Relaxed surfaces of NaBi2FeO6 (P21)

Miller indices refer to the conventional cell with roughly a = 5.6 Å, b = 5.8 Å, c = 8.0 Å, beta = 90.3°. A slab's termination, or an adsorbate's site, needn't be the most stable one. Unless it was free, the lattice is the bulk crystal's, which may come from another functional.

A (102) slab (24 Bi, 12 Fe, 12 Na and 72 O atoms), relaxed in r2SCAN with the first 52 atoms held:
120
Lattice="11.2648 0 0 -0.0335 13.7437 0 0 0 26.0851" pbc="T T F"
O 2.574 0.895 10.787
O 8.206 0.895 10.787
O 1.741 3.876 11.003
O 7.373 3.876 11.003
O 4.617 3.226 11.379
O 10.249 3.226 11.379
O 1.793 10.938 11.408
O 7.425 10.938 11.408
O 4.534 10.286 11.809
O 10.167 10.286 11.809
O 5.359 13.261 12.018
O 10.991 13.261 12.018
Bi 2.8 2.446 12.121
Bi 8.433 2.446 12.121
Bi 2.443 5.906 12.129
Bi 8.076 5.906 12.129
Na 2.919 12.85 12.234
Na 8.551 12.85 12.234
Fe 2.735 9.48 12.284
Fe 8.367 9.48 12.284
O 0.156 5.55 12.513
O 5.789 5.55 12.513
O 1.203 8.246 12.521
O 6.835 8.246 12.521
O 4.005 7.86 12.73
O 9.638 7.86 12.73
O 1.196 1.774 13.339
O 6.829 1.774 13.339
O 4.044 1.419 13.57
O 9.676 1.419 13.57
O 2.982 4.098 13.568
O 8.614 4.098 13.568
Fe 5.579 0.166 13.802
Fe 11.211 0.166 13.802
Na 0.106 10.537 13.853
Na 5.738 10.537 13.853
Bi 5.262 3.72 13.97
Bi 10.895 3.72 13.97
Bi 5.611 7.195 13.964
Bi 11.244 7.195 13.964
O 2.557 10.127 14.064
O 8.19 10.127 14.064
O 1.724 13.108 14.28
O 7.357 13.108 14.28
O 1.81 6.426 14.685
O 7.442 6.426 14.685
O 4.6 12.457 14.656
O 10.232 12.457 14.656
O 4.551 5.774 15.086
O 10.184 5.774 15.086
O 5.376 8.748 15.295
O 11.008 8.748 15.295
Bi 5.62 2.289 7.629
Bi 11.252 2.289 7.629
O 1.859 1.677 8.178
O 7.492 1.677 8.178
O 4.547 0.967 8.725
O 10.18 0.967 8.725
O 5.406 3.981 8.917
O 11.038 3.981 8.917
Fe 2.805 0.254 9.094
Fe 8.438 0.254 9.094
Na 2.898 4.143 9.098
Na 8.53 4.143 9.098
Bi 2.409 10.512 9.193
Bi 8.042 10.512 9.193
O 1.304 12.61 9.198
O 6.936 12.61 9.198
O 0.194 10.029 9.357
O 5.826 10.029 9.357
O 3.768 12.251 9.646
O 9.401 12.251 9.646
O 1.012 6.027 10.127
O 6.644 6.027 10.127
O 4.115 5.714 10.401
O 9.748 5.714 10.401
O 2.965 8.738 10.397
O 8.598 8.738 10.397
Fe 5.546 4.777 10.551
Fe 11.179 4.777 10.551
Bi 5.543 11.767 10.598
Bi 11.175 11.767 10.598
Na 0.142 1.354 10.688
Na 5.775 1.354 10.688
Bi 5.119 8.298 10.698
Bi 10.752 8.298 10.698
Bi 2.336 1.334 15.383
Bi 7.969 1.334 15.383
Na 2.952 8.293 15.393
Na 8.584 8.293 15.393
Fe 2.733 4.875 15.528
Fe 8.365 4.875 15.528
Bi 2.739 11.622 15.481
Bi 8.372 11.622 15.481
O 0.173 0.9 15.685
O 5.806 0.9 15.685
O 1.302 3.936 15.675
O 6.934 3.936 15.675
O 3.832 3.622 15.96
O 9.465 3.622 15.96
O 0.959 11.138 16.419
O 6.591 11.138 16.419
O 3.024 13.364 16.726
O 8.656 13.364 16.726
O 4.139 10.8 16.898
O 9.772 10.8 16.898
Bi 5.23 12.874 16.905
Bi 10.862 12.874 16.905
Na 0.06 5.468 16.992
Na 5.692 5.468 16.992
Fe 5.607 9.391 16.988
Fe 11.24 9.391 16.988
O 2.588 5.671 17.161
O 8.221 5.671 17.161
O 1.722 8.696 17.36
O 7.355 8.696 17.36
O 4.66 7.97 17.9
O 10.292 7.97 17.9
Bi 2.787 7.363 18.451
Bi 8.42 7.363 18.451

A (102) slab (24 Bi, 12 Fe, 12 Na and 72 O atoms), relaxed in r2SCAN with the first 60 atoms held:
120
Lattice="11.2648 0 0 -0.0335 13.7437 0 0 0 26.0851" pbc="T T F"
Bi 5.62 2.289 6.379
Bi 11.252 2.289 6.379
O 1.859 1.677 6.928
O 7.492 1.677 6.928
O 4.547 0.967 7.475
O 10.18 0.967 7.475
O 5.406 3.981 7.667
O 11.038 3.981 7.667
Fe 2.805 0.254 7.844
Fe 8.438 0.254 7.844
Na 2.898 4.143 7.848
Na 8.53 4.143 7.848
Bi 2.409 10.512 7.943
Bi 8.042 10.512 7.943
O 1.304 12.61 7.948
O 6.936 12.61 7.948
O 0.194 10.029 8.107
O 5.826 10.029 8.107
O 3.768 12.251 8.396
O 9.401 12.251 8.396
O 1.012 6.027 8.877
O 6.644 6.027 8.877
O 2.965 8.738 9.147
O 8.598 8.738 9.147
O 4.115 5.714 9.151
O 9.748 5.714 9.151
Fe 5.546 4.777 9.301
Fe 11.179 4.777 9.301
Bi 5.543 11.767 9.348
Bi 11.175 11.767 9.348
Na 0.142 1.354 9.438
Na 5.775 1.354 9.438
Bi 5.119 8.298 9.448
Bi 10.752 8.298 9.448
O 2.574 0.895 9.537
O 8.206 0.895 9.537
O 1.741 3.876 9.753
O 7.373 3.876 9.753
O 4.617 3.226 10.129
O 10.249 3.226 10.129
O 1.793 10.938 10.158
O 7.425 10.938 10.158
O 4.534 10.286 10.559
O 10.167 10.286 10.559
O 5.359 13.261 10.768
O 10.991 13.261 10.768
Bi 2.8 2.446 10.871
Bi 8.433 2.446 10.871
Bi 2.443 5.906 10.879
Bi 8.076 5.906 10.879
Fe 2.735 9.48 11.034
Fe 8.367 9.48 11.034
Na 2.919 12.85 10.984
Na 8.551 12.85 10.984
O 0.156 5.55 11.263
O 5.789 5.55 11.263
O 1.203 8.246 11.271
O 6.835 8.246 11.271
O 4.005 7.86 11.48
O 9.638 7.86 11.48
O 1.191 1.807 12.098
O 6.824 1.807 12.098
O 2.972 4.213 12.333
O 8.605 4.213 12.333
O 4.01 1.446 12.351
O 9.643 1.446 12.351
Na 0.174 10.667 12.491
Na 5.806 10.667 12.491
Fe 5.598 0.213 12.561
Fe 11.231 0.213 12.561
Bi -0.007 7.222 12.667
Bi 5.625 7.222 12.667
Bi 5.239 3.744 12.827
Bi 10.872 3.744 12.827
O 2.562 10.205 12.789
O 8.195 10.205 12.789
O 1.86 13.146 13.032
O 7.492 13.146 13.032
O 1.865 6.427 13.301
O 7.497 6.427 13.301
O 4.689 12.467 13.548
O 10.321 12.467 13.548
O 4.538 5.85 13.783
O 10.171 5.85 13.783
O 5.284 8.88 13.811
O 10.917 8.88 13.811
Na 2.993 8.291 13.972
Na 8.625 8.291 13.972
Bi 2.375 1.319 14.159
Bi 8.007 1.319 14.159
Fe 2.716 4.93 14.22
Fe 8.349 4.93 14.22
Bi 2.778 11.626 14.265
Bi 8.411 11.626 14.265
O 0.208 0.923 14.436
O 5.84 0.923 14.436
O 1.281 4.012 14.423
O 6.913 4.012 14.423
O 3.827 3.681 14.697
O 9.459 3.681 14.697
O 0.993 11.155 15.193
O 6.625 11.155 15.193
O 3.034 13.367 15.524
O 8.666 13.367 15.524
Fe -0.017 9.402 15.569
Fe 5.615 9.402 15.569
Na 0.029 5.607 15.734
Na 5.662 5.607 15.734
O 4.159 10.791 15.675
O 9.791 10.791 15.675
Bi 5.265 12.887 15.678
Bi 10.897 12.887 15.678
O 2.563 5.729 15.851
O 8.195 5.729 15.851
O 1.727 8.663 15.861
O 7.36 8.663 15.861
O 4.699 7.932 16.45
O 10.331 7.932 16.45
Bi 2.806 7.444 17.067
Bi 8.438 7.444 17.067

A (102) slab with OH added as an adsorbate (24 Bi, 12 Fe, 1 H, 12 Na and 73 O atoms, net moment 1 μB), relaxed in r2SCAN with the first 60 atoms held:
122
Lattice="11.2648 0 0 -0.0335 13.7437 0 0 0 26.0851" pbc="T T F"
Bi 5.62 2.289 6.379
Bi 11.252 2.289 6.379
O 1.859 1.677 6.928
O 7.492 1.677 6.928
O 4.547 0.967 7.475
O 10.18 0.967 7.475
O 5.406 3.981 7.667
O 11.038 3.981 7.667
Fe 2.805 0.254 7.844
Fe 8.438 0.254 7.844
Na 2.898 4.143 7.848
Na 8.53 4.143 7.848
Bi 2.409 10.512 7.943
Bi 8.042 10.512 7.943
O 1.304 12.61 7.948
O 6.936 12.61 7.948
O 0.194 10.029 8.107
O 5.826 10.029 8.107
O 3.768 12.251 8.396
O 9.401 12.251 8.396
O 1.012 6.027 8.877
O 6.644 6.027 8.877
O 2.965 8.738 9.147
O 8.598 8.738 9.147
O 4.115 5.714 9.151
O 9.748 5.714 9.151
Fe 5.546 4.777 9.301
Fe 11.179 4.777 9.301
Bi 5.543 11.767 9.348
Bi 11.175 11.767 9.348
Na 0.142 1.354 9.438
Na 5.775 1.354 9.438
Bi 5.119 8.298 9.448
Bi 10.752 8.298 9.448
O 2.574 0.895 9.537
O 8.206 0.895 9.537
O 1.741 3.876 9.753
O 7.373 3.876 9.753
O 4.617 3.226 10.129
O 10.249 3.226 10.129
O 1.793 10.938 10.158
O 7.425 10.938 10.158
O 4.534 10.286 10.559
O 10.167 10.286 10.559
O 5.359 13.261 10.768
O 10.991 13.261 10.768
Bi 2.8 2.446 10.871
Bi 8.433 2.446 10.871
Bi 2.443 5.906 10.879
Bi 8.076 5.906 10.879
Fe 2.735 9.48 11.034
Fe 8.367 9.48 11.034
Na 2.919 12.85 10.984
Na 8.551 12.85 10.984
O 0.156 5.55 11.263
O 5.789 5.55 11.263
O 1.203 8.246 11.271
O 6.835 8.246 11.271
O 4.005 7.86 11.48
O 9.638 7.86 11.48
O 1.196 1.798 12.105
O 6.811 1.817 12.092
O 4.001 1.428 12.344
O 2.964 4.203 12.323
O 8.598 4.197 12.319
O 9.644 1.45 12.354
Na 0.172 10.66 12.481
Na 5.818 10.694 12.502
Fe 5.595 0.221 12.556
Fe 11.232 0.212 12.557
Bi 0.008 7.214 12.667
Bi 5.619 7.274 12.723
Bi 10.855 3.738 12.801
Bi 5.241 3.79 12.769
O 2.532 10.183 12.78
O 8.21 10.218 12.767
O 1.855 13.132 13.021
O 7.496 13.172 13.002
O 1.866 6.415 13.307
O 7.501 6.394 13.261
O 4.675 12.459 13.542
O 10.333 12.459 13.533
O 4.534 5.842 13.758
O 10.159 5.852 13.765
Na 8.713 8.255 13.826
O 10.959 8.88 13.803
O 5.145 8.978 13.849
Bi 2.378 1.299 14.15
Na 2.918 8.301 14.087
Bi 8.001 1.344 14.158
Fe 2.674 4.903 14.229
Fe 8.324 4.929 14.22
Bi 2.765 11.606 14.243
Bi 8.417 11.661 14.222
O 0.218 0.908 14.436
O 1.26 3.951 14.393
O 6.897 3.998 14.406
O 5.844 0.891 14.457
O 3.817 3.698 14.708
O 9.452 3.688 14.696
O 6.653 11.181 15.135
O 0.984 11.121 15.189
O 7.137 8.424 15.356
O 3.024 13.306 15.527
O 8.685 13.398 15.496
Fe 5.548 9.342 15.611
Fe 11.173 9.392 15.583
O 4.151 10.673 15.619
Na 5.524 5.443 15.733
O 9.749 10.818 15.666
Bi 5.275 12.862 15.661
Bi 10.903 12.875 15.677
Na 11.134 5.453 15.758
O 2.438 5.653 15.864
O 8.183 5.705 15.85
O 1.578 8.575 15.985
O 4.554 7.738 16.23
O 10.06 8.029 16.377
Bi 8.15 7.547 16.918
Bi 2.755 7.344 17.091
H 6.707 10.442 17.229
O 6.069 9.725 17.35

A (102) slab with OH added as an adsorbate (24 Bi, 12 Fe, 1 H, 12 Na and 73 O atoms, net moment 1 μB), relaxed in r2SCAN with the first 60 atoms held:
122
Lattice="11.2648 0 0 -0.0335 13.7437 0 0 0 26.0851" pbc="T T F"
Bi 5.62 2.289 6.379
Bi 11.252 2.289 6.379
O 1.859 1.677 6.928
O 7.492 1.677 6.928
O 4.547 0.967 7.475
O 10.18 0.967 7.475
O 5.406 3.981 7.667
O 11.038 3.981 7.667
Fe 2.805 0.254 7.844
Fe 8.438 0.254 7.844
Na 2.898 4.143 7.848
Na 8.53 4.143 7.848
Bi 2.409 10.512 7.943
Bi 8.042 10.512 7.943
O 1.304 12.61 7.948
O 6.936 12.61 7.948
O 0.194 10.029 8.107
O 5.826 10.029 8.107
O 3.768 12.251 8.396
O 9.401 12.251 8.396
O 1.012 6.027 8.877
O 6.644 6.027 8.877
O 2.965 8.738 9.147
O 8.598 8.738 9.147
O 4.115 5.714 9.151
O 9.748 5.714 9.151
Fe 5.546 4.777 9.301
Fe 11.179 4.777 9.301
Bi 5.543 11.767 9.348
Bi 11.175 11.767 9.348
Na 0.142 1.354 9.438
Na 5.775 1.354 9.438
Bi 5.119 8.298 9.448
Bi 10.752 8.298 9.448
O 2.574 0.895 9.537
O 8.206 0.895 9.537
O 1.741 3.876 9.753
O 7.373 3.876 9.753
O 4.617 3.226 10.129
O 10.249 3.226 10.129
O 1.793 10.938 10.158
O 7.425 10.938 10.158
O 4.534 10.286 10.559
O 10.167 10.286 10.559
O 5.359 13.261 10.768
O 10.991 13.261 10.768
Bi 2.8 2.446 10.871
Bi 8.433 2.446 10.871
Bi 2.443 5.906 10.879
Bi 8.076 5.906 10.879
Fe 2.735 9.48 11.034
Fe 8.367 9.48 11.034
Na 2.919 12.85 10.984
Na 8.551 12.85 10.984
O 0.156 5.55 11.263
O 5.789 5.55 11.263
O 1.203 8.246 11.271
O 6.835 8.246 11.271
O 4.005 7.86 11.48
O 9.638 7.86 11.48
O 1.182 1.806 12.088
O 6.803 1.83 12.081
O 4.012 1.448 12.341
O 9.616 1.425 12.346
O 8.583 4.223 12.328
O 3.011 4.208 12.363
Na 0.171 10.677 12.497
Na 5.803 10.677 12.49
Fe 5.59 0.212 12.564
Fe 11.207 0.22 12.554
Bi 5.308 3.77 12.717
Bi -0.012 7.235 12.666
Bi 5.617 7.237 12.685
Bi 10.884 3.757 12.841
O 2.559 10.201 12.791
O 8.187 10.21 12.788
O 1.851 13.136 13.03
O 7.478 13.154 13.024
O 7.488 6.438 13.303
O 1.892 6.483 13.258
O 4.677 12.469 13.55
O 10.306 12.472 13.544
O 4.533 5.837 13.798
O 10.174 5.855 13.777
O 5.282 8.898 13.815
O 10.901 8.887 13.811
Na 3.001 8.312 14.013
Na 8.619 8.299 13.979
Bi 2.359 1.283 14.149
Fe 2.683 5.017 14.143
Bi 7.996 1.325 14.166
Fe 8.351 4.931 14.213
Bi 2.774 11.619 14.269
Bi 8.398 11.635 14.262
O 0.193 0.925 14.427
O 5.834 0.915 14.435
O 6.915 4.019 14.397
O 1.256 4.108 14.387
O 9.455 3.678 14.687
O 3.796 3.649 14.799
O 0.978 11.159 15.18
O 6.618 11.162 15.198
O 3.015 13.357 15.527
O 8.654 13.379 15.519
Fe 5.611 9.407 15.583
Fe 11.24 9.411 15.57
Na 5.759 5.638 15.739
Na 0.04 5.651 15.745
O 4.148 10.793 15.679
O 9.777 10.805 15.672
Bi 5.254 12.895 15.686
Bi 10.885 12.889 15.677
O 8.215 5.734 15.843
O 2.559 5.759 15.915
O 1.709 8.673 15.864
O 7.354 8.659 15.867
O 4.167 3.836 16.187
H 3.473 4.544 16.391
O 4.684 7.956 16.45
O 10.326 7.944 16.456
Bi 8.439 7.444 17.072
Bi 2.792 7.485 17.102

A (102) slab with OH added as an adsorbate (24 Bi, 12 Fe, 1 H, 12 Na and 73 O atoms, net moment 1 μB), relaxed in r2SCAN with the first 60 atoms held:
122
Lattice="11.2648 0 0 -0.0335 13.7437 0 0 0 26.0851" pbc="T T F"
Bi 5.62 2.289 6.379
Bi 11.252 2.289 6.379
O 1.859 1.677 6.928
O 7.492 1.677 6.928
O 4.547 0.967 7.475
O 10.18 0.967 7.475
O 5.406 3.981 7.667
O 11.038 3.981 7.667
Fe 2.805 0.254 7.844
Fe 8.438 0.254 7.844
Na 2.898 4.143 7.848
Na 8.53 4.143 7.848
Bi 2.409 10.512 7.943
Bi 8.042 10.512 7.943
O 1.304 12.61 7.948
O 6.936 12.61 7.948
O 0.194 10.029 8.107
O 5.826 10.029 8.107
O 3.768 12.251 8.396
O 9.401 12.251 8.396
O 1.012 6.027 8.877
O 6.644 6.027 8.877
O 2.965 8.738 9.147
O 8.598 8.738 9.147
O 4.115 5.714 9.151
O 9.748 5.714 9.151
Fe 5.546 4.777 9.301
Fe 11.179 4.777 9.301
Bi 5.543 11.767 9.348
Bi 11.175 11.767 9.348
Na 0.142 1.354 9.438
Na 5.775 1.354 9.438
Bi 5.119 8.298 9.448
Bi 10.752 8.298 9.448
O 2.574 0.895 9.537
O 8.206 0.895 9.537
O 1.741 3.876 9.753
O 7.373 3.876 9.753
O 4.617 3.226 10.129
O 10.249 3.226 10.129
O 1.793 10.938 10.158
O 7.425 10.938 10.158
O 4.534 10.286 10.559
O 10.167 10.286 10.559
O 5.359 13.261 10.768
O 10.991 13.261 10.768
Bi 2.8 2.446 10.871
Bi 8.433 2.446 10.871
Bi 2.443 5.906 10.879
Bi 8.076 5.906 10.879
Fe 2.735 9.48 11.034
Fe 8.367 9.48 11.034
Na 2.919 12.85 10.984
Na 8.551 12.85 10.984
O 0.156 5.55 11.263
O 5.789 5.55 11.263
O 1.203 8.246 11.271
O 6.835 8.246 11.271
O 4.005 7.86 11.48
O 9.638 7.86 11.48
O 1.194 1.806 12.105
O 6.819 1.8 12.089
O 3.992 1.423 12.338
O 9.629 1.444 12.349
O 2.946 4.204 12.317
O 8.604 4.214 12.332
Na 0.148 10.649 12.507
Na 5.789 10.669 12.495
Fe 5.581 0.214 12.554
Fe 11.216 0.217 12.557
Bi 0.008 7.221 12.695
Bi 5.616 7.25 12.686
Bi 5.245 3.762 12.77
Bi 10.871 3.767 12.829
O 2.542 10.162 12.813
O 8.187 10.211 12.789
O 1.837 13.138 13.024
O 7.468 13.147 13.021
O 1.902 6.445 13.317
O 7.514 6.427 13.288
O 4.658 12.475 13.54
O 10.297 12.48 13.539
O 4.572 5.801 13.72
O 10.191 5.826 13.796
O 5.243 8.9 13.822
O 10.89 8.868 13.848
Na 8.631 8.291 13.952
Bi 2.365 1.323 14.139
Bi 7.99 1.337 14.149
Fe 2.735 4.93 14.208
Fe 8.322 4.944 14.204
Na 2.994 8.296 14.208
Bi 2.752 11.622 14.244
Bi 8.376 11.643 14.251
O 0.194 0.936 14.426
O 5.82 0.925 14.434
O 6.887 4.029 14.414
O 1.284 4.063 14.477
O 3.831 3.634 14.642
O 9.426 3.662 14.686
O 0.97 11.147 15.189
O 6.566 11.167 15.165
O 3.013 13.344 15.523
O 8.627 13.381 15.51
Fe 11.161 9.437 15.602
Fe 5.586 9.484 15.599
O 7.288 8.767 15.742
O 4.147 10.779 15.668
O 9.747 10.86 15.67
Bi 5.23 12.919 15.674
Bi 10.872 12.898 15.667
Na 5.328 5.265 15.768
O 8.251 5.748 15.834
O 2.925 5.753 15.798
Na 10.887 5.05 15.918
O 1.554 8.607 16.005
O 4.793 8.272 16.461
O 10.062 8.16 16.55
Bi 8.199 7.489 17.041
Bi 2.377 7.206 17.216
H 11.12 7.06 17.311
O 0.476 6.342 17.596

A (102) slab (24 Bi, 12 Fe, 12 Na and 72 O atoms, net moment 2 μB), relaxed in r2SCAN with the first 60 atoms held:
120
Lattice="11.2648 0 0 -0.0335 13.7437 0 0 0 26.0851" pbc="T T F"
Bi 5.62 2.289 6.379
Bi 11.252 2.289 6.379
O 1.859 1.677 6.928
O 7.492 1.677 6.928
O 4.547 0.967 7.475
O 10.18 0.967 7.475
O 5.406 3.981 7.667
O 11.038 3.981 7.667
Fe 2.805 0.254 7.844
Fe 8.438 0.254 7.844
Na 2.898 4.143 7.848
Na 8.53 4.143 7.848
Bi 2.409 10.512 7.943
Bi 8.042 10.512 7.943
O 1.304 12.61 7.948
O 6.936 12.61 7.948
O 0.194 10.029 8.107
O 5.826 10.029 8.107
O 3.768 12.251 8.396
O 9.401 12.251 8.396
O 1.012 6.027 8.877
O 6.644 6.027 8.877
O 2.965 8.738 9.147
O 8.598 8.738 9.147
O 4.115 5.714 9.151
O 9.748 5.714 9.151
Fe 5.546 4.777 9.301
Fe 11.179 4.777 9.301
Bi 5.543 11.767 9.348
Bi 11.175 11.767 9.348
Na 0.142 1.354 9.438
Na 5.775 1.354 9.438
Bi 5.119 8.298 9.448
Bi 10.752 8.298 9.448
O 2.574 0.895 9.537
O 8.206 0.895 9.537
O 1.741 3.876 9.753
O 7.373 3.876 9.753
O 4.617 3.226 10.129
O 10.249 3.226 10.129
O 1.793 10.938 10.158
O 7.425 10.938 10.158
O 4.534 10.286 10.559
O 10.167 10.286 10.559
O 5.359 13.261 10.768
O 10.991 13.261 10.768
Bi 2.8 2.446 10.871
Bi 8.433 2.446 10.871
Bi 2.443 5.906 10.879
Bi 8.076 5.906 10.879
Fe 2.735 9.48 11.034
Fe 8.367 9.48 11.034
Na 2.919 12.85 10.984
Na 8.551 12.85 10.984
O 0.156 5.55 11.263
O 5.789 5.55 11.263
O 1.203 8.246 11.271
O 6.835 8.246 11.271
O 4.005 7.86 11.48
O 9.638 7.86 11.48
O 1.205 1.799 12.145
O 6.831 1.762 12.105
O 2.97 4.139 12.221
O 9.613 1.397 12.349
O 3.987 1.414 12.36
O 8.566 4.211 12.364
Fe 5.582 0.229 12.542
Na 0.172 10.658 12.489
Na 5.795 10.659 12.483
Fe 11.212 0.22 12.56
Bi 0.006 7.217 12.662
Bi 5.616 7.24 12.69
Bi 5.152 3.782 12.813
O 2.556 10.198 12.789
O 8.176 10.189 12.799
Bi 10.898 3.793 12.965
O 1.846 13.138 13.042
O 7.47 13.111 13.053
O 7.49 6.43 13.305
O 1.856 6.443 13.372
O 4.688 12.455 13.568
O 10.316 12.45 13.555
O 4.532 5.83 13.746
O 10.147 5.869 13.765
O 5.201 8.894 13.838
O 10.944 8.871 13.824
Na 8.675 8.258 13.915
Bi 8.014 1.314 14.129
Bi 2.351 1.36 14.141
Na 2.932 8.312 14.061
Fe 8.289 4.933 14.208
Bi 2.766 11.638 14.243
Bi 8.408 11.609 14.263
O 0.179 0.922 14.443
O 5.826 0.934 14.448
Fe 2.689 5.025 14.375
O 6.876 4.026 14.456
O 1.2 4.105 14.592
O 3.783 3.672 14.715
O 9.424 3.701 14.725
O 1.004 11.14 15.212
O 6.578 11.156 15.207
O 3.052 13.323 15.55
O 8.64 13.335 15.527
Fe 11.209 9.387 15.596
Fe 5.618 9.538 15.571
O 7.271 8.751 15.658
O 4.167 10.677 15.671
O 9.776 10.792 15.684
Bi 10.89 12.883 15.673
Bi 5.254 12.975 15.665
Na 5.312 5.235 15.812
Na 10.964 5.61 15.835
O 8.212 5.757 15.861
O 1.635 8.615 15.974
O 2.985 5.961 16.094
O 10.145 7.979 16.439
O 4.867 8.267 16.615
Bi 8.232 7.509 16.996
Bi 2.924 7.656 17.229

A (102) slab with OH added as an adsorbate (24 Bi, 12 Fe, 1 H, 12 Na and 73 O atoms, net moment 1 μB), relaxed in HSE06+D4 with the first 60 atoms held:
122
Lattice="11.2648 0 0 -0.0335 13.7437 0 0 0 26.0851" pbc="T T F"
Bi 5.62 2.289 6.379
Bi 11.252 2.289 6.379
O 1.859 1.677 6.928
O 7.492 1.677 6.928
O 4.547 0.967 7.475
O 10.18 0.967 7.475
O 5.406 3.981 7.667
O 11.038 3.981 7.667
Fe 2.805 0.254 7.844
Fe 8.438 0.254 7.844
Na 2.898 4.143 7.848
Na 8.53 4.143 7.848
Bi 2.409 10.512 7.943
Bi 8.042 10.512 7.943
O 1.304 12.61 7.948
O 6.936 12.61 7.948
O 0.194 10.029 8.107
O 5.826 10.029 8.107
O 3.768 12.251 8.396
O 9.401 12.251 8.396
O 1.012 6.027 8.877
O 6.644 6.027 8.877
O 2.965 8.738 9.147
O 8.598 8.738 9.147
O 4.115 5.714 9.151
O 9.748 5.714 9.151
Fe 5.546 4.777 9.301
Fe 11.179 4.777 9.301
Bi 5.543 11.767 9.348
Bi 11.175 11.767 9.348
Na 0.142 1.354 9.438
Na 5.775 1.354 9.438
Bi 5.119 8.298 9.448
Bi 10.752 8.298 9.448
O 2.574 0.895 9.537
O 8.206 0.895 9.537
O 1.741 3.876 9.753
O 7.373 3.876 9.753
O 4.617 3.226 10.129
O 10.249 3.226 10.129
O 1.793 10.938 10.158
O 7.425 10.938 10.158
O 4.534 10.286 10.559
O 10.167 10.286 10.559
O 5.359 13.261 10.768
O 10.991 13.261 10.768
Bi 2.8 2.446 10.871
Bi 8.433 2.446 10.871
Bi 2.443 5.906 10.879
Bi 8.076 5.906 10.879
Fe 2.735 9.48 11.034
Fe 8.367 9.48 11.034
Na 2.919 12.85 10.984
Na 8.551 12.85 10.984
O 0.156 5.55 11.263
O 5.789 5.55 11.263
O 1.203 8.246 11.271
O 6.835 8.246 11.271
O 4.005 7.86 11.48
O 9.638 7.86 11.48
O 1.22 1.834 12.08
O 6.844 1.834 12.064
O 3.984 1.452 12.301
O 9.62 1.472 12.314
O 2.964 4.201 12.276
O 8.617 4.21 12.29
Fe 5.57 0.228 12.531
Fe 11.203 0.234 12.534
Na 0.135 10.657 12.492
Na 5.766 10.661 12.489
Bi 5.624 7.252 12.646
Bi 5.23 3.796 12.716
Bi 0.015 7.23 12.654
Bi 10.846 3.813 12.768
O 2.53 10.192 12.829
O 8.174 10.239 12.797
O 1.85 13.143 13.006
O 7.479 13.159 12.997
O 7.489 6.435 13.243
O 1.877 6.45 13.262
O 4.637 12.481 13.51
O 10.279 12.485 13.509
O 4.581 5.823 13.657
O 10.204 5.851 13.726
O 5.236 8.86 13.785
O 10.885 8.85 13.789
Na 8.623 8.296 13.87
Bi 2.347 1.303 14.1
Bi 7.972 1.318 14.111
Na 2.972 8.304 14.106
Fe 2.733 4.94 14.174
Fe 8.313 4.961 14.184
Bi 2.748 11.637 14.212
Bi 8.372 11.66 14.208
O 0.208 0.927 14.401
O 5.832 0.919 14.405
O 1.3 4.097 14.445
O 6.893 4.064 14.385
O 3.82 3.674 14.615
O 9.408 3.712 14.664
O 0.978 11.175 15.138
O 6.575 11.187 15.093
Fe 11.16 9.444 15.528
Fe 5.612 9.492 15.538
O 2.999 13.325 15.472
O 8.613 13.363 15.455
O 4.135 10.793 15.574
O 9.73 10.867 15.58
Bi 5.218 12.904 15.608
Bi 10.861 12.885 15.602
Na 5.32 5.279 15.716
O 2.928 5.782 15.739
O 7.316 8.792 15.67
O 8.24 5.782 15.778
Na 10.91 5.053 15.863
O 1.561 8.615 15.916
O 10.074 8.183 16.524
O 4.866 8.328 16.461
Bi 8.212 7.532 16.967
Bi 2.357 7.233 17.131
H 11.113 7.086 17.244
O 0.48 6.373 17.519
